Relaxed structures from a DFT study of interstitial H at the coincidence interface of Si-terminated CoSi2(111) with bcc Ta(110)

They can include metastable forms and reference structures, such as a clean host or a free molecule. Learned potentials proposed many of the starting structures, and made any amorphous part.

A periodic cell (Co40HSi80Ta64), relaxed in r2SCAN with the first 46 atoms held:
185
Lattice="-7.5171 6.51 0 -11.2757 -6.51 0 -0.9638 0.3663 21.6601" pbc="T T T"
Co -14.222 -3.535 0.444
Co -8.584 -0.28 0.444
Si -12.315 -4.67 0.644
Si -6.677 -1.415 0.644
Si -8.768 -4.629 0.677
Si -3.13 -1.374 0.677
Si -12.531 1.862 0.696
Si -6.893 5.117 0.696
Si -10.67 -1.389 0.8
Si -14.338 -1.29 0.833
Si -5.032 1.866 0.8
Si -8.7 1.965 0.833
Ta -9.664 -2.753 18.799
Ta -4.026 0.502 18.799
Ta -12.078 1.443 18.819
Ta -6.44 4.698 18.819
Ta -12.563 -4.245 18.931
Ta -6.924 -0.99 18.931
Ta -17.401 0.978 18.903
Ta -14.606 2.638 18.903
Ta -11.763 4.233 18.903
Ta -8.968 5.893 18.903
Ta -15.198 -3.142 18.991
Ta -12.2 -1.425 18.959
Ta -14.822 -0.315 18.952
Ta -9.559 0.113 18.991
Ta -6.562 1.83 18.959
Ta -9.183 2.94 18.952
Si -11.538 -5.493 20.914
Si -13.61 -2.161 20.919
Si -5.9 -2.238 20.914
Si -7.972 1.094 20.919
Si -15.421 1.192 20.938
Si -9.783 4.447 20.938
Si -9.727 -1.806 21.067
Si -11.273 0.977 21.098
Si -4.089 1.449 21.067
Si -5.635 4.232 21.098
Co -11.519 -3.186 21.329
Co -5.881 0.069 21.329
Co -7.893 -3.146 21.434
Co -13.409 0.112 21.387
Co -2.255 0.109 21.434
Co -7.771 3.367 21.387
Co -17.198 -0.037 21.517
Co -11.56 3.218 21.517
Si -10.671 -3.49 2.182
Si -6.949 -3.495 2.169
Si -16.325 -0.261 2.224
Si -12.576 -0.229 2.231
Si -5.033 -0.234 2.182
Si -1.311 -0.24 2.169
Si -10.688 2.995 2.224
Si -6.938 3.026 2.231
Si -14.588 -3.435 2.57
Si -8.951 -0.179 2.57
Co -8.829 -4.578 2.946
Co -12.615 -4.516 2.865
Co -6.978 -1.26 2.864
Co -3.192 -1.323 2.945
Co -12.608 1.936 2.958
Co -6.969 5.19 2.959
Co -10.784 -1.351 3.067
Co -14.462 -1.265 3.119
Co -5.146 1.904 3.068
Co -8.825 1.991 3.118
Si -10.73 -5.658 3.707
Si -5.094 -2.403 3.705
Si -8.826 -2.419 3.758
Si -3.188 0.836 3.759
Si -14.471 0.892 3.821
Si -8.833 4.148 3.82
Si -12.615 -2.389 3.897
Si -10.767 0.891 3.854
Si -6.978 0.867 3.898
Si -5.128 4.146 3.857
Si -12.603 -4.568 5.211
Si -6.965 -1.31 5.21
Si -8.814 -4.591 5.254
Si -3.177 -1.335 5.253
Si -12.627 1.919 5.288
Si -6.988 5.174 5.288
Si -14.487 -1.297 5.404
Si -10.754 -1.281 5.351
Si -8.85 1.959 5.403
Si -5.116 1.975 5.352
Co -10.755 -5.69 5.994
Co -5.119 -2.434 5.99
Co -8.797 -2.349 6.042
Co -3.159 0.906 6.043
Co -8.852 4.131 6.149
Co -12.604 -2.441 6.242
Co -6.966 0.817 6.243
Co -14.49 0.875 6.152
Co -10.752 0.878 6.161
Co -5.112 4.134 6.165
Si -10.63 -3.52 6.541
Si -4.993 -0.265 6.542
Si -14.547 -3.466 6.928
Si -7.004 -3.471 6.876
Si -16.409 -0.184 6.888
Si -12.631 -0.208 6.938
Si -8.911 -0.21 6.925
Si -1.366 -0.215 6.878
Si -10.772 3.072 6.881
Si -6.993 3.052 6.939
Si -10.879 -5.668 8.281
Si -5.242 -2.41 8.277
Si -8.916 -2.316 8.307
Si -3.27 0.943 8.311
Si -14.565 0.946 8.414
Si -10.814 0.929 8.427
Si -8.927 4.205 8.412
Si -5.173 4.185 8.434
Si -12.9 -2.288 8.464
Si -7.266 0.974 8.463
Co -10.995 -3.425 8.669
Co -5.358 -0.165 8.669
Co -10.862 3.216 9.242
Co -12.649 -0.194 9.33
Co -16.498 -0.041 9.258
Co -7.01 3.068 9.332
Co -14.66 -3.403 9.438
Co -7.138 -3.448 9.385
Co -1.496 -0.194 9.386
Co -9.032 -0.146 9.434
Si -9.274 -4.312 9.677
Si -10.817 -1.534 9.707
Si -3.632 -1.055 9.671
Si -5.174 1.73 9.699
Si -6.951 -1.173 9.814
Si -12.632 1.976 9.822
Si -9.007 2.164 9.847
Si -6.998 5.238 9.833
Si -12.571 -4.43 9.853
Si -14.642 -1.1 9.856
Ta -10.985 -3.445 11.782
Ta -13.62 -2.347 11.839
Ta -8.364 -1.892 11.786
Ta -5.352 -0.175 11.758
Ta -18.877 0.238 11.817
Ta -8.006 0.936 11.843
Ta -2.713 1.345 11.808
Ta -13.22 3.433 11.822
Ta -16.297 -1.051 11.87
Ta -13.456 0.535 11.864
Ta -10.653 2.199 11.868
Ta -7.822 3.801 11.869
Ta -10.885 -0.575 11.968
Ta -15.974 1.747 11.953
Ta -5.248 2.676 11.966
Ta -10.354 4.986 11.953
H -6.584 -1.489 12.459
Ta -12.502 -4.306 14.186
Ta -15.07 -3.089 14.245
Ta -9.683 -2.679 14.213
Ta -12.281 -1.47 14.233
Ta -14.862 -0.253 14.246
Ta -4.045 0.575 14.213
Ta -17.446 0.974 14.208
Ta -12.041 1.377 14.243
Ta -6.645 1.793 14.24
Ta -14.613 2.603 14.248
Ta -9.221 3.009 14.249
Ta -11.793 4.222 14.236
Ta -6.401 4.636 14.237
Ta -8.969 5.88 14.223
Ta -6.875 -1.035 14.276
Ta -9.437 0.173 14.258
Ta -11.116 -3.501 16.523
Ta -5.47 -0.237 16.545
Ta -18.838 0.173 16.53
Ta -2.625 1.392 16.539
Ta -16.029 1.795 16.538
Ta -13.204 3.428 16.539
Ta -7.815 3.814 16.549
Ta -10.381 5.058 16.537
Ta -13.684 -2.282 16.585
Ta -8.274 -1.866 16.56
Ta -16.255 -1.051 16.561
Ta -10.866 -0.654 16.566
Ta -13.457 0.551 16.552
Ta -8.044 0.976 16.593
Ta -10.616 2.206 16.565
Ta -5.223 2.605 16.565

A periodic cell (Co40HSi80Ta64), relaxed in r2SCAN with the first 46 atoms held:
185
Lattice="-7.5171 6.51 0 -11.2757 -6.51 0 -0.9638 0.3663 21.6601" pbc="T T T"
Co -14.222 -3.535 0.444
Co -8.584 -0.28 0.444
Si -12.315 -4.67 0.644
Si -6.677 -1.415 0.644
Si -8.768 -4.629 0.677
Si -3.13 -1.374 0.677
Si -12.531 1.862 0.696
Si -6.893 5.117 0.696
Si -10.67 -1.389 0.8
Si -14.338 -1.29 0.833
Si -5.032 1.866 0.8
Si -8.7 1.965 0.833
Ta -9.664 -2.753 18.799
Ta -4.026 0.502 18.799
Ta -12.078 1.443 18.819
Ta -6.44 4.698 18.819
Ta -12.563 -4.245 18.931
Ta -6.924 -0.99 18.931
Ta -17.401 0.978 18.903
Ta -14.606 2.638 18.903
Ta -11.763 4.233 18.903
Ta -8.968 5.893 18.903
Ta -15.198 -3.142 18.991
Ta -12.2 -1.425 18.959
Ta -14.822 -0.315 18.952
Ta -9.559 0.113 18.991
Ta -6.562 1.83 18.959
Ta -9.183 2.94 18.952
Si -11.538 -5.493 20.914
Si -13.61 -2.161 20.919
Si -5.9 -2.238 20.914
Si -7.972 1.094 20.919
Si -15.421 1.192 20.938
Si -9.783 4.447 20.938
Si -9.727 -1.806 21.067
Si -11.273 0.977 21.098
Si -4.089 1.449 21.067
Si -5.635 4.232 21.098
Co -11.519 -3.186 21.329
Co -5.881 0.069 21.329
Co -7.893 -3.146 21.434
Co -13.409 0.112 21.387
Co -2.255 0.109 21.434
Co -7.771 3.367 21.387
Co -17.198 -0.037 21.517
Co -11.56 3.218 21.517
Si -10.67 -3.489 2.181
Si -6.949 -3.495 2.169
Si -16.325 -0.26 2.224
Si -12.576 -0.229 2.231
Si -5.032 -0.234 2.181
Si -1.311 -0.239 2.169
Si -10.688 2.995 2.224
Si -6.938 3.026 2.231
Si -14.589 -3.434 2.57
Si -8.951 -0.18 2.57
Co -8.829 -4.578 2.945
Co -12.615 -4.514 2.865
Co -6.977 -1.26 2.864
Co -3.191 -1.322 2.945
Co -12.607 1.935 2.958
Co -6.969 5.191 2.958
Co -10.785 -1.351 3.068
Co -14.462 -1.264 3.119
Co -5.146 1.904 3.068
Co -8.825 1.99 3.118
Si -10.731 -5.658 3.705
Si -5.093 -2.402 3.704
Si -8.826 -2.419 3.757
Si -3.189 0.837 3.758
Si -14.471 0.892 3.821
Si -8.833 4.148 3.82
Si -12.616 -2.388 3.902
Si -10.767 0.891 3.856
Si -6.978 0.867 3.898
Si -5.128 4.146 3.855
Si -12.603 -4.566 5.211
Si -6.965 -1.31 5.21
Si -8.814 -4.59 5.253
Si -3.176 -1.334 5.252
Si -12.626 1.919 5.288
Si -6.988 5.175 5.287
Si -14.486 -1.295 5.405
Si -10.755 -1.28 5.351
Si -8.85 1.96 5.404
Si -5.116 1.976 5.351
Co -10.756 -5.689 5.99
Co -5.117 -2.434 5.989
Co -8.797 -2.347 6.041
Co -3.159 0.908 6.042
Co -8.851 4.132 6.149
Co -6.965 0.817 6.245
Co -14.49 0.877 6.151
Co -10.751 0.879 6.163
Co -5.112 4.135 6.162
Co -12.603 -2.439 6.251
Si -10.629 -3.52 6.538
Si -4.992 -0.264 6.54
Si -14.549 -3.464 6.929
Si -7.005 -3.469 6.878
Si -16.41 -0.183 6.886
Si -12.632 -0.202 6.941
Si -8.909 -0.208 6.926
Si -1.367 -0.214 6.876
Si -10.77 3.073 6.882
Si -6.992 3.052 6.938
Si -10.882 -5.662 8.275
Si -5.24 -2.407 8.274
Si -8.911 -2.305 8.308
Si -3.274 0.946 8.311
Si -14.57 0.95 8.415
Si -10.811 0.931 8.431
Si -8.927 4.206 8.411
Si -5.175 4.188 8.43
Si -12.91 -2.279 8.471
Si -7.265 0.97 8.465
Co -11.004 -3.415 8.662
Co -5.359 -0.166 8.666
Co -10.857 3.217 9.248
Co -12.652 -0.18 9.338
Co -16.504 -0.04 9.253
Co -7.009 3.07 9.33
Co -14.67 -3.399 9.445
Co -7.138 -3.442 9.376
Co -1.5 -0.187 9.383
Co -9.027 -0.146 9.44
Si -9.277 -4.303 9.659
Si -10.819 -1.526 9.703
Si -3.635 -1.053 9.673
Si -5.182 1.724 9.701
Si -12.578 -4.426 9.847
Si -6.935 -1.173 9.848
Si -12.635 1.998 9.818
Si -7.014 5.243 9.823
Si -14.645 -1.093 9.866
Si -9.002 2.161 9.854
Ta -10.99 -3.447 11.777
Ta -13.613 -2.366 11.837
Ta -8.338 -1.898 11.817
Ta -16.355 -1.104 11.837
Ta -5.344 -0.2 11.782
Ta -18.875 0.235 11.82
Ta -13.409 0.555 11.849
Ta -7.983 0.91 11.84
Ta -2.699 1.339 11.815
Ta -13.242 3.486 11.819
Ta -16.005 1.788 11.935
Ta -10.658 2.197 11.864
Ta -7.819 3.782 11.865
Ta -10.341 4.99 11.949
Ta -10.865 -0.586 11.972
Ta -5.242 2.647 11.974
H -15.136 0.179 12.494
Ta -12.501 -4.31 14.193
Ta -15.068 -3.097 14.25
Ta -9.682 -2.678 14.216
Ta -12.279 -1.473 14.236
Ta -6.859 -1.053 14.199
Ta -4.043 0.568 14.213
Ta -17.457 0.978 14.226
Ta -12.034 1.379 14.242
Ta -6.645 1.784 14.236
Ta -14.608 2.632 14.24
Ta -9.222 3.002 14.242
Ta -11.804 4.225 14.213
Ta -6.404 4.629 14.239
Ta -8.97 5.872 14.226
Ta -14.851 -0.271 14.319
Ta -9.43 0.167 14.253
Ta -11.115 -3.501 16.527
Ta -8.264 -1.864 16.545
Ta -5.476 -0.246 16.528
Ta -18.845 0.17 16.532
Ta -2.626 1.389 16.543
Ta -16.024 1.797 16.542
Ta -13.198 3.431 16.534
Ta -7.818 3.809 16.547
Ta -10.386 5.055 16.535
Ta -13.684 -2.281 16.591
Ta -16.261 -1.056 16.577
Ta -10.861 -0.653 16.566
Ta -13.448 0.557 16.567
Ta -8.044 0.973 16.587
Ta -10.615 2.205 16.559
Ta -5.226 2.6 16.566

A slab (Co40HSi80Ta64), relaxed in r2SCAN with the first 46 atoms held:
185
Lattice="-7.5171 6.51 0 -11.2757 -6.51 0 0 0 32.52" pbc="T T F"
Ta -9.664 -2.753 13.342
Ta -4.026 0.502 13.342
Ta -9.884 -5.532 13.446
Ta -7.089 -3.872 13.446
Ta -4.246 -2.277 13.446
Ta -1.451 -0.617 13.446
Ta -12.078 1.443 13.362
Ta -6.44 4.698 13.362
Ta -12.563 -4.245 13.474
Ta -12.2 -1.425 13.501
Ta -6.924 -0.99 13.474
Ta -14.822 -0.315 13.495
Ta -9.559 0.113 13.534
Ta -6.562 1.83 13.501
Ta -9.183 2.94 13.495
Ta -3.922 3.368 13.534
Si -11.538 -5.493 15.456
Si -13.61 -2.161 15.462
Si -5.9 -2.238 15.456
Si -7.972 1.094 15.462
Si -15.421 1.192 15.481
Si -9.783 4.447 15.481
Si -9.727 -1.806 15.61
Si -11.273 0.977 15.641
Si -4.089 1.449 15.61
Si -5.635 4.232 15.641
Co -11.519 -3.186 15.871
Co -13.409 0.112 15.93
Co -5.881 0.069 15.871
Co -7.771 3.367 15.93
Co -7.893 -3.146 15.977
Co -2.255 0.109 15.977
Co -17.198 -0.037 16.06
Co -11.56 3.218 16.06
Co -9.548 0.086 16.647
Co -3.91 3.341 16.647
Si -13.279 -4.304 16.847
Si -7.641 -1.049 16.847
Si -9.732 -4.263 16.88
Si -4.094 -1.008 16.88
Si -13.495 2.228 16.899
Si -7.856 5.483 16.899
Si -11.634 -1.023 17.003
Si -15.302 -0.924 17.036
Si -5.996 2.232 17.003
Si -9.663 2.331 17.036
H -8.621 5.269 5.424
Ta -11.348 -6.333 6.464
Ta -8.533 -4.722 6.501
Ta -11.08 -3.475 6.498
Ta -5.665 -3.073 6.503
Ta -13.669 -2.237 6.509
Ta -8.264 -1.879 6.506
Ta -2.854 -1.439 6.465
Ta -16.258 -1.061 6.508
Ta -10.858 -0.628 6.512
Ta -5.457 -0.243 6.495
Ta -13.453 0.587 6.504
Ta -8.043 0.951 6.501
Ta -2.655 1.449 6.506
Ta -10.618 2.197 6.507
Ta -5.217 2.596 6.499
Ta -7.781 3.798 6.51
Ta -12.502 -4.299 8.75
Ta -7.097 -3.901 8.75
Ta -1.458 -0.642 8.734
Ta -4.045 0.577 8.744
Ta -9.922 -5.523 8.757
Ta -15.086 -3.081 8.766
Ta -9.684 -2.674 8.761
Ta -4.274 -2.271 8.757
Ta -12.269 -1.452 8.775
Ta -6.862 -1.056 8.765
Ta -14.858 -0.237 8.768
Ta -9.446 0.168 8.774
Ta -12.029 1.389 8.761
Ta -6.627 1.785 8.768
Ta -9.208 3.008 8.763
Ta -6.392 4.636 8.759
Ta -11.322 -6.344 11.077
Ta -8.507 -4.712 11.079
Ta -11.117 -3.499 11.08
Ta -5.68 -3.085 11.082
Ta -13.686 -2.274 11.136
Ta -8.263 -1.866 11.091
Ta -2.862 -1.454 11.076
Ta -16.252 -1.05 11.099
Ta -10.862 -0.646 11.104
Ta -5.472 -0.24 11.079
Ta -13.452 0.561 11.088
Ta -8.045 0.978 11.136
Ta -2.624 1.392 11.086
Ta -10.608 2.211 11.099
Ta -5.223 2.608 11.107
Ta -7.811 3.812 11.085
Si -11.634 -3.127 18.397
Si -7.905 -3.132 18.38
Si -17.287 0.114 18.428
Si -13.526 0.141 18.441
Si -5.996 0.128 18.397
Si -2.267 0.123 18.38
Si -11.649 3.369 18.428
Si -7.888 3.396 18.442
Si -9.877 0.183 18.775
Si -4.239 3.438 18.775
Co -13.563 -4.179 19.085
Co -9.791 -4.213 19.145
Co -4.153 -0.958 19.145
Co -7.926 -0.924 19.085
Co -13.559 2.314 19.165
Co -7.921 5.569 19.165
Co -11.721 -0.984 19.259
Co -15.414 -0.888 19.298
Co -6.082 2.271 19.259
Co -9.776 2.367 19.298
Si -11.684 -5.281 19.945
Si -6.046 -2.026 19.945
Si -9.784 -2.066 19.981
Si -13.557 -2.043 20.047
Si -7.919 1.212 20.047
Si -4.146 1.189 19.981
Si -15.432 1.272 19.995
Si -11.713 1.25 20.028
Si -9.794 4.527 19.995
Si -6.076 4.505 20.028
Si -13.554 -4.199 21.477
Si -9.797 -4.195 21.49
Si -7.916 -0.944 21.477
Si -4.159 -0.94 21.49
Si -13.564 2.318 21.512
Si -7.927 5.573 21.512
Si -11.692 -0.952 21.566
Si -15.444 -0.937 21.591
Si -9.806 2.318 21.591
Si -6.054 2.303 21.566
Co -11.684 -5.271 22.237
Co -6.046 -2.016 22.237
Co -13.568 -2.049 22.317
Co -9.788 -2.027 22.265
Co -15.443 1.243 22.288
Co -11.693 1.223 22.305
Co -7.93 1.206 22.317
Co -4.15 1.228 22.265
Co -9.805 4.498 22.288
Co -6.055 4.478 22.305
Si -11.67 -3.113 23.066
Si -7.917 -3.1 23.062
Si -13.57 0.137 23.081
Si -9.811 0.132 23.093
Si -6.032 0.142 23.066
Si -17.332 0.153 23.062
Si -2.28 0.155 23.062
Si -11.695 3.408 23.062
Si -7.932 3.392 23.081
Si -4.173 3.387 23.093
Si -11.68 -5.277 24.56
Si -13.568 -2.034 24.612
Si -9.799 -2.026 24.577
Si -6.042 -2.022 24.561
Si -15.441 1.233 24.594
Si -11.688 1.228 24.605
Si -7.93 1.221 24.612
Si -4.161 1.229 24.577
Si -9.803 4.488 24.594
Si -6.05 4.483 24.605
Co -7.916 -3.104 25.347
Co -17.324 0.152 25.349
Co -2.279 0.151 25.347
Co -11.686 3.407 25.349
Co -11.677 -3.115 25.352
Co -13.57 0.143 25.365
Co -9.813 0.137 25.381
Co -6.039 0.14 25.352
Co -7.932 3.398 25.365
Co -4.176 3.392 25.381
Si -13.561 -4.196 26.026
Si -9.8 -4.189 26.008
Si -15.451 -0.943 26.02
Si -11.691 -0.95 26.02
Si -7.924 -0.941 26.026
Si -4.162 -0.934 26.008
Si -13.562 2.319 26.011
Si -9.813 2.312 26.02
Si -6.053 2.305 26.02
Si -7.924 5.574 26.011

A slab (Co40HSi80Ta64), relaxed in r2SCAN with the first 46 atoms held:
185
Lattice="-7.5171 6.51 0 -11.2757 -6.51 0 0 0 32.52" pbc="T T F"
Ta -9.664 -2.753 13.342
Ta -4.026 0.502 13.342
Ta -9.884 -5.532 13.446
Ta -7.089 -3.872 13.446
Ta -4.246 -2.277 13.446
Ta -1.451 -0.617 13.446
Ta -12.078 1.443 13.362
Ta -6.44 4.698 13.362
Ta -12.563 -4.245 13.474
Ta -12.2 -1.425 13.501
Ta -6.924 -0.99 13.474
Ta -14.822 -0.315 13.495
Ta -9.559 0.113 13.534
Ta -6.562 1.83 13.501
Ta -9.183 2.94 13.495
Ta -3.922 3.368 13.534
Si -11.538 -5.493 15.456
Si -13.61 -2.161 15.462
Si -5.9 -2.238 15.456
Si -7.972 1.094 15.462
Si -15.421 1.192 15.481
Si -9.783 4.447 15.481
Si -9.727 -1.806 15.61
Si -11.273 0.977 15.641
Si -4.089 1.449 15.61
Si -5.635 4.232 15.641
Co -11.519 -3.186 15.871
Co -13.409 0.112 15.93
Co -5.881 0.069 15.871
Co -7.771 3.367 15.93
Co -7.893 -3.146 15.977
Co -2.255 0.109 15.977
Co -17.198 -0.037 16.06
Co -11.56 3.218 16.06
Co -9.548 0.086 16.647
Co -3.91 3.341 16.647
Si -13.279 -4.304 16.847
Si -7.641 -1.049 16.847
Si -9.732 -4.263 16.88
Si -4.094 -1.008 16.88
Si -13.495 2.228 16.899
Si -7.856 5.483 16.899
Si -11.634 -1.023 17.003
Si -15.302 -0.924 17.036
Si -5.996 2.232 17.003
Si -9.663 2.331 17.036
Ta -11.328 -6.34 6.5
Ta -8.504 -4.713 6.5
Ta -11.089 -3.485 6.502
Ta -5.69 -3.085 6.5
Ta -13.674 -2.271 6.51
Ta -8.273 -1.862 6.499
Ta -2.866 -1.458 6.5
Ta -16.259 -1.054 6.503
Ta -10.856 -0.642 6.509
Ta -5.451 -0.23 6.502
Ta -13.435 0.574 6.503
Ta -8.036 0.985 6.51
Ta -2.635 1.393 6.5
Ta -10.621 2.202 6.503
Ta -5.218 2.613 6.509
Ta -7.797 3.829 6.503
Ta -9.916 -5.527 8.751
Ta -12.503 -4.304 8.758
Ta -7.096 -3.9 8.752
Ta -15.084 -3.085 8.772
Ta -9.684 -2.675 8.755
Ta -4.278 -2.272 8.751
Ta -12.268 -1.459 8.771
Ta -6.865 -1.049 8.758
Ta -1.458 -0.645 8.752
Ta -14.851 -0.242 8.763
Ta -9.447 0.171 8.772
Ta -4.046 0.58 8.755
Ta -12.029 1.385 8.759
Ta -6.63 1.796 8.771
Ta -9.213 3.013 8.763
Ta -6.391 4.64 8.759
Ta -11.318 -6.34 11.081
Ta -8.505 -4.711 11.08
Ta -11.114 -3.497 11.081
Ta -5.681 -3.085 11.081
Ta -13.685 -2.274 11.135
Ta -8.262 -1.864 11.089
Ta -2.867 -1.456 11.08
Ta -16.25 -1.046 11.1
Ta -10.862 -0.647 11.105
Ta -5.476 -0.241 11.08
Ta -13.452 0.56 11.088
Ta -8.047 0.981 11.135
Ta -2.624 1.391 11.089
Ta -10.612 2.209 11.1
Ta -5.224 2.608 11.105
Ta -7.814 3.815 11.087
Si -11.632 -3.128 18.399
Si -7.906 -3.133 18.38
Si -17.286 0.114 18.43
Si -13.526 0.142 18.442
Si -5.998 0.13 18.396
Si -2.268 0.126 18.381
Si -11.652 3.369 18.428
Si -7.89 3.397 18.442
Si -9.883 0.185 18.776
Si -4.239 3.438 18.776
Co -13.562 -4.176 19.088
Co -9.788 -4.215 19.148
Co -4.155 -0.956 19.143
Co -7.93 -0.922 19.08
Co -13.56 2.315 19.163
Co -7.922 5.571 19.164
Co -11.722 -0.986 19.26
Co -15.414 -0.889 19.299
Co -6.085 2.271 19.258
Co -9.78 2.368 19.299
Si -11.684 -5.28 19.948
Si -6.05 -2.025 19.941
Si -9.785 -2.066 19.982
Si -11.718 1.25 20.037
Si -7.923 1.213 20.045
Si -4.147 1.191 19.981
Si -15.43 1.27 20.007
Si -9.797 4.529 19.993
Si -6.077 4.506 20.027
Si -13.558 -2.042 20.058
Si -13.553 -4.194 21.484
Si -9.789 -4.199 21.495
Si -7.92 -0.942 21.472
Si -4.162 -0.935 21.487
Si -13.567 2.32 21.507
Si -7.931 5.573 21.511
Si -11.693 -0.953 21.566
Si -15.443 -0.937 21.593
Si -9.819 2.314 21.593
Si -6.059 2.305 21.565
Co -11.681 -5.272 22.239
Co -6.049 -2.01 22.229
Co -13.569 -2.041 22.332
Co -9.787 -2.027 22.265
Co -15.433 1.238 22.303
Co -11.706 1.218 22.315
Co -7.938 1.207 22.314
Co -4.152 1.232 22.263
Co -9.811 4.497 22.283
Co -6.058 4.481 22.303
Si -11.668 -3.112 23.068
Si -7.914 -3.1 23.064
Si -13.571 0.133 23.127
Si -9.816 0.133 23.096
Si -6.037 0.149 23.063
Si -17.331 0.153 23.067
Si -2.282 0.156 23.06
Si -11.701 3.409 23.064
Si -7.94 3.392 23.076
Si -4.177 3.39 23.095
Si -6.047 -1.995 24.541
Si -11.678 -5.285 24.562
Si -13.569 -2.018 24.628
Si -9.792 -2.03 24.575
Si -15.436 1.237 24.597
Si -11.696 1.233 24.605
Si -7.938 1.224 24.609
Si -4.165 1.225 24.575
Si -9.813 4.487 24.59
Si -6.057 4.477 24.599
Co -2.281 0.148 25.345
Co -11.679 -3.121 25.352
Co -7.906 -3.105 25.351
Co -9.826 0.142 25.388
Co -6.047 0.148 25.353
Co -17.314 0.153 25.359
Co -11.703 3.406 25.354
Co -7.939 3.401 25.36
Co -4.175 3.386 25.383
Co -13.57 0.142 25.479
Si -13.56 -4.203 26.024
Si -9.797 -4.182 26.004
Si -15.483 -0.975 26.017
Si -11.659 -0.983 26.017
Si -7.932 -0.94 26.032
Si -4.167 -0.932 26.012
Si -9.818 2.322 26.012
Si -6.062 2.313 26.027
Si -13.564 2.362 26.026
Si -7.924 5.573 26.016
H -13.564 0.879 26.893
